Relaxed structures from a DFT study of MoF adsorbed on Mo(110) precovered with 3.6 F per nm²

They can include metastable forms and reference structures, such as a clean host or a free molecule. Learned potentials proposed many of the starting structures, and made any amorphous part.

A slab (F5Mo65), relaxed in rev-vdW-DF2 with the first 32 atoms held:
70
Lattice="10.9074 0 0 -3.6358 10.2836 0 0 0 22.5" pbc="T T F"
Mo 0 0 6
Mo 2.727 0 6
Mo 5.454 0 6
Mo 8.181 0 6
Mo -0.909 2.571 6
Mo 1.818 2.571 6
Mo 4.545 2.571 6
Mo 7.272 2.571 6
Mo -1.818 5.142 6
Mo 0.909 5.142 6
Mo 3.636 5.142 6
Mo 6.363 5.142 6
Mo -2.727 7.713 6
Mo 0 7.713 6
Mo 2.727 7.713 6
Mo 5.454 7.713 6
Mo 0.909 1.285 8.226
Mo 3.636 1.285 8.226
Mo 6.363 1.285 8.226
Mo 9.089 1.285 8.226
Mo 0 3.856 8.226
Mo 2.727 3.856 8.226
Mo 5.454 3.856 8.226
Mo 8.181 3.856 8.226
Mo -0.909 6.427 8.226
Mo 1.818 6.427 8.226
Mo 4.545 6.427 8.226
Mo 7.272 6.427 8.226
Mo -1.818 8.998 8.226
Mo 0.909 8.998 8.226
Mo 3.636 8.998 8.226
Mo 6.363 8.998 8.226
Mo 5.459 0.02 10.449
Mo 8.215 0.032 10.446
Mo 0.893 5.101 10.439
Mo 2.725 7.71 10.432
Mo 5.461 7.718 10.444
Mo -0.897 10.28 10.447
Mo -0.889 2.555 10.485
Mo 1.832 2.554 10.486
Mo 4.542 2.584 10.458
Mo 7.26 2.593 10.46
Mo 3.63 5.125 10.456
Mo 6.343 5.164 10.489
Mo 9.062 5.151 10.469
Mo -0.019 7.702 10.469
Mo 8.172 7.718 10.483
Mo -3.607 10.272 10.492
Mo 3.668 1.229 12.613
Mo 6.358 1.298 12.595
Mo 8.972 1.355 12.617
Mo 2.814 3.795 12.649
Mo 8.271 3.78 12.646
Mo -0.101 3.938 12.622
Mo 5.377 3.915 12.631
Mo -0.859 6.353 12.621
Mo 1.793 6.398 12.582
Mo 3.658 9.031 12.58
Mo 6.369 8.964 12.644
Mo 1.043 1.161 12.683
Mo 4.445 6.503 12.701
Mo 7.117 6.495 12.656
Mo -1.771 9.009 12.666
Mo 0.954 9.011 12.674
F 10.258 0.492 14.083
F 1.141 3.008 14.075
F 7.026 4.701 14.097
F -1.978 7.346 14.129
Mo 2.637 7.777 14.445
F 2.609 7.792 16.338

A slab (F5Mo65), relaxed in rev-vdW-DF2 with the first 32 atoms held:
70
Lattice="10.9074 0 0 -3.6358 10.2836 0 0 0 22.5" pbc="T T F"
Mo 0 0 6
Mo 2.727 0 6
Mo 5.454 0 6
Mo 8.181 0 6
Mo -0.909 2.571 6
Mo 1.818 2.571 6
Mo 4.545 2.571 6
Mo 7.272 2.571 6
Mo -1.818 5.142 6
Mo 0.909 5.142 6
Mo 3.636 5.142 6
Mo 6.363 5.142 6
Mo -2.727 7.713 6
Mo 0 7.713 6
Mo 2.727 7.713 6
Mo 5.454 7.713 6
Mo 0.909 1.285 8.226
Mo 3.636 1.285 8.226
Mo 6.363 1.285 8.226
Mo 9.089 1.285 8.226
Mo 0 3.856 8.226
Mo 2.727 3.856 8.226
Mo 5.454 3.856 8.226
Mo 8.181 3.856 8.226
Mo -0.909 6.427 8.226
Mo 1.818 6.427 8.226
Mo 4.545 6.427 8.226
Mo 7.272 6.427 8.226
Mo -1.818 8.998 8.226
Mo 0.909 8.998 8.226
Mo 3.636 8.998 8.226
Mo 6.363 8.998 8.226
Mo 8.206 0.032 10.425
Mo 0.891 5.099 10.434
Mo 3.633 5.136 10.447
Mo 2.722 7.714 10.424
Mo -0.914 10.275 10.45
Mo 5.449 0.022 10.471
Mo -0.892 2.565 10.466
Mo 1.834 2.555 10.481
Mo 4.538 2.578 10.485
Mo 7.257 2.59 10.485
Mo 6.332 5.161 10.5
Mo 9.063 5.152 10.476
Mo -0.025 7.704 10.469
Mo 5.459 7.729 10.45
Mo 8.171 7.716 10.484
Mo -3.611 10.277 10.47
Mo 1.018 1.224 12.636
Mo 6.423 1.284 12.613
Mo 9.035 1.308 12.58
Mo 8.279 3.784 12.636
Mo -0.11 3.928 12.632
Mo 2.757 3.857 12.629
Mo -0.879 6.371 12.613
Mo 1.78 6.409 12.578
Mo 0.916 8.996 12.649
Mo 3.65 9.044 12.589
Mo 6.335 8.996 12.612
Mo 3.663 1.231 12.675
Mo 5.338 3.968 12.675
Mo 4.447 6.5 12.698
Mo 7.136 6.463 12.665
Mo -1.863 9.056 12.671
F 5.147 2.075 14.131
F 1.16 3.028 14.088
F 7.023 4.658 14.112
F -2.042 7.337 14.11
Mo 2.634 7.777 14.447
F 2.645 7.802 16.34

A slab (F5Mo65), relaxed in rev-vdW-DF2 with the first 32 atoms held:
70
Lattice="10.9074 0 0 -3.6358 10.2836 0 0 0 22.5" pbc="T T F"
Mo 0 0 6
Mo 2.727 0 6
Mo 5.454 0 6
Mo 8.181 0 6
Mo -0.909 2.571 6
Mo 1.818 2.571 6
Mo 4.545 2.571 6
Mo 7.272 2.571 6
Mo -1.818 5.142 6
Mo 0.909 5.142 6
Mo 3.636 5.142 6
Mo 6.363 5.142 6
Mo -2.727 7.713 6
Mo 0 7.713 6
Mo 2.727 7.713 6
Mo 5.454 7.713 6
Mo 0.909 1.285 8.226
Mo 3.636 1.285 8.226
Mo 6.363 1.285 8.226
Mo 9.089 1.285 8.226
Mo 0 3.856 8.226
Mo 2.727 3.856 8.226
Mo 5.454 3.856 8.226
Mo 8.181 3.856 8.226
Mo -0.909 6.427 8.226
Mo 1.818 6.427 8.226
Mo 4.545 6.427 8.226
Mo 7.272 6.427 8.226
Mo -1.818 8.998 8.226
Mo 0.909 8.998 8.226
Mo 3.636 8.998 8.226
Mo 6.363 8.998 8.226
Mo 5.459 0.022 10.45
Mo 0.88 5.11 10.448
Mo 2.725 7.717 10.444
Mo 8.2 0.04 10.453
Mo 1.824 2.551 10.457
Mo 4.543 2.573 10.466
Mo 7.267 2.583 10.471
Mo 9.981 2.584 10.485
Mo 3.627 5.132 10.475
Mo 9.072 5.149 10.483
Mo 6.343 5.151 10.465
Mo -2.725 7.708 10.456
Mo -0.022 7.707 10.454
Mo 5.459 7.729 10.455
Mo -3.611 10.28 10.458
Mo -0.897 10.277 10.473
Mo 3.705 1.201 12.618
Mo 9.19 1.201 12.612
Mo 0.821 1.349 12.644
Mo 6.257 1.353 12.649
Mo 0.135 3.797 12.623
Mo 2.685 3.911 12.637
Mo 5.492 3.853 12.625
Mo 1.754 6.432 12.583
Mo 7.207 6.452 12.6
Mo -1.75 8.951 12.631
Mo 3.657 9.018 12.591
Mo 6.356 8.999 12.603
Mo 8.049 3.956 12.679
Mo -1.001 6.495 12.653
Mo 4.477 6.479 12.745
Mo 0.985 8.949 12.701
F 2.084 0.469 14.102
F 7.972 2.131 14.079
F -1.164 4.652 14.076
F 4.267 4.606 14.159
Mo 2.688 7.755 14.459
F 2.634 7.816 16.35

A slab (F5Mo65), relaxed in rev-vdW-DF2 with the first 32 atoms held:
70
Lattice="10.9074 0 0 -3.6358 10.2836 0 0 0 22.5" pbc="T T F"
Mo 0 0 6
Mo 2.727 0 6
Mo 5.454 0 6
Mo 8.181 0 6
Mo -0.909 2.571 6
Mo 1.818 2.571 6
Mo 4.545 2.571 6
Mo 7.272 2.571 6
Mo -1.818 5.142 6
Mo 0.909 5.142 6
Mo 3.636 5.142 6
Mo 6.363 5.142 6
Mo -2.727 7.713 6
Mo 0 7.713 6
Mo 2.727 7.713 6
Mo 5.454 7.713 6
Mo 0.909 1.285 8.226
Mo 3.636 1.285 8.226
Mo 6.363 1.285 8.226
Mo 9.089 1.285 8.226
Mo 0 3.856 8.226
Mo 2.727 3.856 8.226
Mo 5.454 3.856 8.226
Mo 8.181 3.856 8.226
Mo -0.909 6.427 8.226
Mo 1.818 6.427 8.226
Mo 4.545 6.427 8.226
Mo 7.272 6.427 8.226
Mo -1.818 8.998 8.226
Mo 0.909 8.998 8.226
Mo 3.636 8.998 8.226
Mo 6.363 8.998 8.226
Mo -0.909 2.579 10.446
Mo 3.624 5.11 10.44
Mo 6.372 5.128 10.447
Mo -2.715 7.726 10.447
Mo 5.46 7.713 10.44
Mo 0.029 0.031 10.458
Mo 2.738 0 10.467
Mo 8.194 0.006 10.452
Mo 1.826 2.559 10.493
Mo 4.559 2.558 10.486
Mo 7.277 2.57 10.459
Mo -1.813 5.148 10.477
Mo 0.901 5.137 10.462
Mo 0.012 7.696 10.477
Mo 2.735 7.692 10.484
Mo 1.832 10.268 10.464
Mo 6.421 1.218 12.589
Mo 9.101 1.297 12.622
Mo 0.8 1.377 12.625
Mo 8.143 3.841 12.58
Mo 2.715 3.923 12.585
Mo 4.583 6.351 12.581
Mo -1.013 6.498 12.628
Mo -1.718 8.938 12.643
Mo 0.893 9.039 12.608
Mo 6.378 9.015 12.58
Mo 3.757 1.171 12.695
Mo 0.077 3.815 12.653
Mo 5.522 3.788 12.657
Mo 1.911 6.357 12.69
Mo 7.279 6.418 12.693
Mo 3.717 8.951 12.741
F 2.083 0.556 14.101
F 3.906 2.987 14.092
F 0.194 5.567 14.114
F 2.016 8.113 14.138
Mo 5.546 7.655 14.44
F 5.602 7.586 16.332
